Relaxed structures: P6/mmm YCu5(10-10) on Fd-3m Ge(100)

4 cells of YCu5(10-10) on 5 of Ge(100), with [0001] along [011]; the film is strained by +0.1% and −0.2% in the plane and +0.2% along its normal. The learned potential PET-MAD placed the film on the substrate, for up to three pairs of terminations. DFT then relaxed up to 6 Å on each side of the interface, with the rest of the substrate held and the rest of the film rigid, and the same atoms of each slab alone.

The strained slab of P6/mmm YCu5(10-10) alone (60 Cu and 12 Y atoms), relaxed in r2SCAN+rVV10:
72
Lattice="4.0008 0 0 0 20.004 0 0 0 25.6" pbc="T T F"
Cu 0.414 0.991 7.151
Y 2.412 3.492 7.168
Cu 0.414 5.993 7.151
Y 2.41 8.493 7.168
Cu 0.414 10.995 7.151
Y 2.41 13.493 7.168
Cu 0.414 15.999 7.152
Y 2.411 18.493 7.167
Cu 2.415 0.991 8.542
Cu 2.416 5.993 8.542
Cu 2.416 10.994 8.542
Cu 2.416 15.994 8.543
Cu 0.415 2.269 9.228
Cu 0.415 4.719 9.23
Cu 0.415 7.269 9.229
Cu 0.415 9.72 9.23
Cu 0.415 12.27 9.229
Cu 0.415 14.72 9.228
Cu 0.415 17.27 9.232
Cu 0.415 19.722 9.232
Cu 2.416 3.494 9.98
Cu 2.416 8.495 9.979
Cu 2.417 13.496 9.979
Cu 2.416 18.497 9.979
Y 2.416 0.993 11.405
Cu 0.416 3.492 11.407
Y 2.415 5.994 11.405
Cu 0.416 8.494 11.407
Y 2.41 10.995 11.405
Cu 0.416 13.495 11.407
Y 2.415 15.996 11.405
Cu 0.416 18.496 11.407
Cu 2.417 3.493 12.832
Cu 2.417 8.494 12.832
Cu 2.417 13.495 12.832
Cu 2.417 18.496 12.832
Cu 0.417 2.243 13.555
Cu 0.417 4.744 13.555
Cu 0.417 7.244 13.555
Cu 0.417 9.744 13.555
Cu 0.417 12.245 13.555
Cu 0.417 14.745 13.555
Cu 0.417 17.246 13.555
Cu 0.417 19.747 13.555
Cu 2.418 0.994 14.247
Cu 2.418 5.995 14.247
Cu 2.418 10.996 14.247
Cu 2.418 15.997 14.247
Cu 0.415 0.994 15.687
Y 2.411 3.495 15.718
Cu 0.415 5.995 15.687
Y 2.411 8.496 15.718
Cu 0.415 10.996 15.687
Y 2.411 13.497 15.718
Cu 0.415 15.997 15.687
Y 2.411 18.498 15.718
Cu 2.414 0.994 17.26
Cu 2.414 5.995 17.26
Cu 2.414 10.996 17.26
Cu 2.414 15.997 17.26
Cu 0.413 2.29 17.747
Cu 0.413 4.698 17.747
Cu 0.413 7.291 17.747
Cu 0.413 9.699 17.747
Cu 0.413 12.292 17.747
Cu 0.413 14.7 17.747
Cu 0.413 17.293 17.747
Cu 0.413 19.701 17.747
Cu 2.412 3.493 18.441
Cu 2.412 8.494 18.441
Cu 2.412 13.495 18.441
Cu 2.412 18.496 18.441

The interface (60 Cu, 80 Ge, 10 H and 12 Y atoms), relaxed in r2SCAN+rVV10:
162
Lattice="4.0008 0 0 0 20.004 0 0 0 48" pbc="T T F"
H 1.194 2.016 6.541
H 2.812 2.007 6.546
H 1.194 6.016 6.541
H 2.812 6.008 6.546
H 1.194 10.017 6.541
H 2.812 10.009 6.546
H 1.194 14.018 6.541
H 2.812 14.01 6.546
H 1.194 18.019 6.541
H 2.812 18.011 6.546
Ge 0.005 2.009 7.485
Ge 0.005 6.01 7.485
Ge 0.005 10.011 7.485
Ge 0.005 14.011 7.485
Ge 0.005 18.012 7.485
Ge 0.003 0.008 8.863
Ge 0.003 4.009 8.863
Ge 0.003 8.01 8.863
Ge 0.003 12.011 8.863
Ge 0.003 16.012 8.863
Ge 2.004 0.005 10.272
Ge 2.004 4.005 10.272
Ge 2.004 8.006 10.272
Ge 2.004 12.007 10.272
Ge 2.004 16.008 10.272
Ge 2.001 2.005 11.693
Ge 2.001 6.005 11.693
Ge 2.001 10.006 11.693
Ge 2.001 14.007 11.693
Ge 2.001 18.008 11.693
Ge 0 2 13.109
Ge 0 6.001 13.109
Ge 0 10.002 13.109
Ge 0 14.003 13.109
Ge 0 18.004 13.109
Ge 0 0 14.524
Ge 0 4.001 14.524
Ge 0 8.002 14.524
Ge 0 12.002 14.524
Ge 0 16.003 14.524
Ge 2 0 15.938
Ge 2 4.001 15.938
Ge 2 8.002 15.938
Ge 2 12.002 15.938
Ge 2 16.003 15.938
Ge 2 2 17.353
Ge 2 6.001 17.353
Ge 2 10.002 17.353
Ge 2 14.003 17.353
Ge 2 18.004 17.353
Ge 0 2 18.767
Ge 0 6.001 18.767
Ge 0 10.002 18.767
Ge 0 14.003 18.767
Ge 0 18.004 18.767
Ge 0 0 20.182
Ge 0 4.001 20.182
Ge 0 8.002 20.182
Ge 0 12.002 20.182
Ge 0 16.003 20.182
Ge 2 0 21.596
Ge 2 4.001 21.596
Ge 2 8.002 21.596
Ge 2 12.002 21.596
Ge 2 16.003 21.596
Ge 2 2 23.011
Ge 2 6.001 23.011
Ge 2 10.002 23.011
Ge 2 14.003 23.011
Ge 2 18.004 23.011
Ge 4 1.991 24.445
Ge 4 6.006 24.445
Ge 4 10.014 24.429
Ge 0 14.001 24.4
Ge 4 17.987 24.429
Ge 3.999 12.031 25.827
Ge 4 15.97 25.827
Ge 3.997 3.998 25.866
Ge 3.998 8.025 25.852
Ge 3.998 19.976 25.851
Ge 1.996 3.997 27.295
Ge 1.997 8.073 27.281
Ge 1.998 12.064 27.26
Ge 1.999 15.934 27.261
Ge 1.997 19.924 27.281
Ge 1.99 1.935 28.681
Ge 1.991 6.057 28.682
Ge 1.994 10.095 28.718
Ge 1.992 17.903 28.719
Ge 1.993 13.998 28.81
Cu 3.992 11.251 29.869
Cu 3.991 16.743 29.869
Cu 3.99 1.575 30.005
Cu 3.991 6.413 30.006
Cu 3.991 13.996 30.381
Cu 1.989 0.295 30.837
Cu 1.99 7.693 30.838
Cu 1.99 12.659 30.878
Cu 1.99 15.333 30.878
Cu 1.99 2.708 30.978
Cu 1.99 5.28 30.977
Cu 1.99 10.267 31.026
Cu 1.989 17.725 31.027
Cu 3.99 3.994 31.447
Cu 3.99 8.93 31.416
Cu 3.989 19.063 31.415
Y 3.989 1.484 32.942
Y 3.987 6.505 32.943
Y 3.989 11.565 32.869
Cu 1.988 13.997 32.934
Y 3.989 16.428 32.869
Cu 1.988 3.994 32.982
Cu 1.989 8.954 32.977
Cu 1.988 19.039 32.977
Cu 3.989 3.995 34.437
Cu 3.989 9.029 34.403
Cu 3.988 13.996 34.413
Cu 3.988 18.964 34.403
Cu 1.988 0.244 35.11
Cu 1.988 2.744 35.11
Cu 1.988 5.245 35.11
Cu 1.988 7.745 35.11
Cu 1.988 10.246 35.11
Cu 1.988 12.746 35.11
Cu 1.988 15.247 35.11
Cu 1.988 17.747 35.11
Cu 3.989 1.494 35.833
Cu 3.989 6.495 35.833
Cu 3.989 11.496 35.833
Cu 3.989 16.497 35.833
Cu 1.987 1.493 37.248
Y 3.989 3.998 37.248
Cu 1.987 6.494 37.248
Y 3.989 8.999 37.248
Cu 1.987 11.495 37.248
Y 3.989 14 37.248
Cu 1.987 16.496 37.248
Y 3.989 19.001 37.248
Cu 3.986 1.495 38.677
Cu 3.986 6.496 38.677
Cu 3.986 11.498 38.677
Cu 3.986 16.498 38.677
Cu 1.985 0.253 39.407
Cu 1.986 2.737 39.402
Cu 1.985 5.254 39.407
Cu 1.986 7.738 39.402
Cu 1.985 10.255 39.407
Cu 1.986 12.739 39.402
Cu 1.985 15.256 39.407
Cu 1.986 17.741 39.402
Cu 3.985 3.995 40.103
Cu 3.985 8.996 40.103
Cu 3.985 13.997 40.103
Cu 3.985 18.998 40.103
Y 3.987 1.493 41.476
Cu 1.984 3.991 41.493
Y 3.987 6.494 41.476
Cu 1.984 8.992 41.493
Y 3.987 11.495 41.476
Cu 1.984 13.993 41.493
Y 3.987 16.496 41.476
Cu 1.984 18.994 41.493

The strained slab of P6/mmm YCu5(10-10) alone (60 Cu and 12 Y atoms), relaxed in r2SCAN+rVV10:
72
Lattice="4.0008 0 0 0 20.004 0 0 0 25.6" pbc="T T F"
Cu 3.988 1.493 7.17
Cu 3.988 6.495 7.17
Cu 3.988 11.495 7.17
Cu 3.988 16.497 7.17
Cu 1.988 0.286 7.842
Cu 1.988 2.701 7.843
Cu 1.987 5.287 7.842
Cu 1.987 7.702 7.843
Cu 1.988 10.288 7.843
Cu 1.988 12.703 7.842
Cu 1.988 15.289 7.842
Cu 1.988 17.704 7.842
Cu 3.988 3.994 8.29
Cu 3.988 8.995 8.292
Cu 3.988 13.996 8.29
Cu 3.988 18.997 8.292
Y 3.989 1.494 9.872
Cu 1.988 3.994 9.908
Y 3.987 6.495 9.872
Cu 1.988 8.995 9.908
Y 3.989 11.497 9.872
Cu 1.988 13.996 9.908
Y 3.989 16.496 9.871
Cu 1.988 18.997 9.908
Cu 3.989 3.994 11.35
Cu 3.989 8.995 11.349
Cu 3.989 13.996 11.35
Cu 3.989 18.997 11.349
Cu 1.988 0.243 12.05
Cu 1.988 2.744 12.05
Cu 1.988 5.244 12.05
Cu 1.988 7.745 12.05
Cu 1.988 10.245 12.05
Cu 1.988 12.746 12.05
Cu 1.988 15.246 12.05
Cu 1.988 17.747 12.05
Cu 3.989 1.494 12.773
Cu 3.989 6.495 12.773
Cu 3.989 11.496 12.773
Cu 3.989 16.497 12.773
Cu 1.987 1.493 14.188
Y 3.989 3.997 14.189
Cu 1.987 6.494 14.188
Y 3.989 8.998 14.189
Cu 1.987 11.495 14.188
Y 3.989 13.999 14.189
Cu 1.987 16.496 14.188
Y 3.989 19 14.189
Cu 3.987 1.495 15.618
Cu 3.987 6.496 15.618
Cu 3.987 11.497 15.618
Cu 3.987 16.498 15.618
Cu 1.986 0.253 16.347
Cu 1.986 2.737 16.342
Cu 1.986 5.253 16.347
Cu 1.986 7.738 16.342
Cu 1.986 10.255 16.347
Cu 1.986 12.739 16.342
Cu 1.986 15.255 16.347
Cu 1.986 17.74 16.342
Cu 3.985 3.995 17.044
Cu 3.985 8.996 17.044
Cu 3.985 13.997 17.044
Cu 3.985 18.998 17.044
Y 3.987 1.492 18.417
Cu 1.984 3.991 18.434
Y 3.987 6.493 18.417
Cu 1.984 8.992 18.434
Y 3.987 11.494 18.417
Cu 1.984 13.993 18.434
Y 3.987 16.495 18.417
Cu 1.984 18.994 18.434
